Relaxed surfaces of Au3Pd5InAg (C2/m)

Miller indices refer to the conventional cell with roughly a = 9.7 Å, b = 5.8 Å, c = 12.2 Å, beta = 108.5°. A slab's termination, or an adsorbate's site, needn't be the most stable one. Unless it was free, the lattice is the bulk crystal's, which may come from another functional.

A (001) slab (2 Ag, 6 Au, 2 In and 10 Pd atoms), relaxed in RPBE with the first 4 atoms held:
20
Lattice="5.7555 0 0 -2.6969 5.0846 0 0 0 23.8436" pbc="T T F"
In 2.777 1.792 11.85
Ag -1.439 4.328 11.903
Pd -0.103 1.767 11.965
Pd 1.45 4.348 11.965
Au 2.865 0.016 7.203
Au 5.74 0.01 7.17
Au 1.521 2.548 7.156
Au 4.387 2.546 7.203
Pd 1.386 0.893 9.579
Pd 4.29 0.882 9.598
Au 0.069 3.421 9.625
Pd 2.919 3.442 9.579
Pd 2.427 0.294 14.237
Pd 3.936 2.803 14.237
Ag 1.061 2.824 14.315
In 5.304 0.271 14.363
Pd 0.936 1.156 16.602
Pd 3.805 1.173 16.574
Au -0.421 3.716 16.639
Pd 2.476 3.716 16.602

A (001) slab with O added as an adsorbate (2 Ag, 6 Au, 2 In, 1 O and 10 Pd atoms), relaxed in RPBE with the first 12 atoms held:
21
Lattice="5.7555 0 0 -2.6969 5.0846 0 0 0 23.8436" pbc="T T F"
Au 5.74 0.01 5.92
Au 1.521 2.548 5.906
Au 2.865 0.016 5.953
Au 4.387 2.546 5.953
Pd 1.386 0.893 8.329
Pd 4.29 0.882 8.348
Pd 2.919 3.442 8.329
Au 0.069 3.421 8.375
In 2.777 1.792 10.6
Pd -0.103 1.767 10.715
Ag -1.439 4.328 10.653
Pd 1.45 4.348 10.715
Pd 2.465 0.275 12.989
Pd 3.971 2.778 12.989
In 5.338 0.251 13.071
Ag 1.1 2.8 13.063
Pd 0.941 1.096 15.41
Pd 3.909 1.111 15.408
Au -0.372 3.686 15.362
Pd 2.531 3.74 15.41
O 2.434 1.998 16.443

A (001) slab with O added as an adsorbate (2 Ag, 6 Au, 2 In, 1 O and 10 Pd atoms), relaxed in RPBE with the first 12 atoms held:
21
Lattice="5.7555 0 0 -2.6969 5.0846 0 0 0 23.8436" pbc="T T F"
Au 5.74 0.01 5.92
Au 1.521 2.548 5.906
Au 2.865 0.016 5.953
Au 4.387 2.546 5.953
Pd 1.386 0.893 8.329
Pd 4.29 0.882 8.348
Pd 2.919 3.442 8.329
Au 0.069 3.421 8.375
In 2.777 1.792 10.6
Pd -0.103 1.767 10.715
Ag -1.439 4.328 10.653
Pd 1.45 4.348 10.715
Pd 2.447 0.3 13.009
Pd 3.94 2.782 13.009
In 5.331 0.255 13.072
Ag 1.088 2.808 13.079
Pd 0.99 1.16 15.423
Pd 3.814 1.168 15.399
Au -0.4 3.703 15.384
Pd 2.498 3.666 15.423
O 5.253 0.302 16.528

A (001) slab with OH added as an adsorbate (2 Ag, 6 Au, 1 H, 2 In, 1 O and 10 Pd atoms), relaxed in RPBE with the first 12 atoms held:
22
Lattice="5.7555 0 0 -2.6969 5.0846 0 0 0 23.8436" pbc="T T F"
Au 5.74 0.01 5.92
Au 1.521 2.548 5.906
Au 2.865 0.016 5.953
Au 4.387 2.546 5.953
Pd 1.386 0.893 8.329
Pd 4.29 0.882 8.348
Pd 2.919 3.442 8.329
Au 0.069 3.421 8.375
In 2.777 1.792 10.6
Pd -0.103 1.767 10.715
Ag -1.439 4.328 10.653
Pd 1.45 4.348 10.715
Pd 2.444 0.305 12.978
Pd 3.902 2.793 13.016
In 5.318 0.27 13.127
Ag 1.066 2.829 13.054
Pd 1.022 1.178 15.331
Au -0.428 3.701 15.335
Pd 3.873 1.216 15.382
Pd 2.511 3.718 15.417
O 1.894 5.079 17.03
H 1.115 4.714 17.489

A (001) slab with OH added as an adsorbate (2 Ag, 6 Au, 1 H, 2 In, 1 O and 10 Pd atoms), relaxed in RPBE with the first 12 atoms held:
22
Lattice="5.7555 0 0 -2.6969 5.0846 0 0 0 23.8436" pbc="T T F"
Au 5.74 0.01 5.92
Au 1.521 2.548 5.906
Au 2.865 0.016 5.953
Au 4.387 2.546 5.953
Pd 1.386 0.893 8.329
Pd 4.29 0.882 8.348
Pd 2.919 3.442 8.329
Au 0.069 3.421 8.375
In 2.777 1.792 10.6
Pd -0.103 1.767 10.715
Ag -1.439 4.328 10.653
Pd 1.45 4.348 10.715
Pd 2.448 0.308 12.991
Pd 3.934 2.778 12.992
In 5.343 0.248 13.117
Ag 1.087 2.808 13.065
Pd 3.868 1.137 15.349
Pd 1.026 1.141 15.389
Pd 2.532 3.645 15.389
Au -0.385 3.694 15.354
O 5.199 0.328 16.87
H 4.879 0.505 17.772

A (001) slab with OH added as an adsorbate (2 Ag, 6 Au, 1 H, 2 In, 1 O and 10 Pd atoms), relaxed in RPBE with the first 12 atoms held:
22
Lattice="5.7555 0 0 -2.6969 5.0846 0 0 0 23.8436" pbc="T T F"
Au 5.74 0.01 5.92
Au 1.521 2.548 5.906
Au 2.865 0.016 5.953
Au 4.387 2.546 5.953
Pd 1.386 0.893 8.329
Pd 4.29 0.882 8.348
Pd 2.919 3.442 8.329
Au 0.069 3.421 8.375
In 2.777 1.792 10.6
Pd -0.103 1.767 10.715
Ag -1.439 4.328 10.653
Pd 1.45 4.348 10.715
Pd 2.445 0.292 13
Ag 1.069 2.799 13.048
Pd 3.945 2.774 12.971
In 5.32 0.249 13.11
Au -0.426 3.66 15.329
Pd 2.478 3.698 15.317
Pd 0.909 1.116 15.409
Pd 3.858 1.155 15.401
O 2.403 1.433 16.976
H 2.411 0.611 17.501
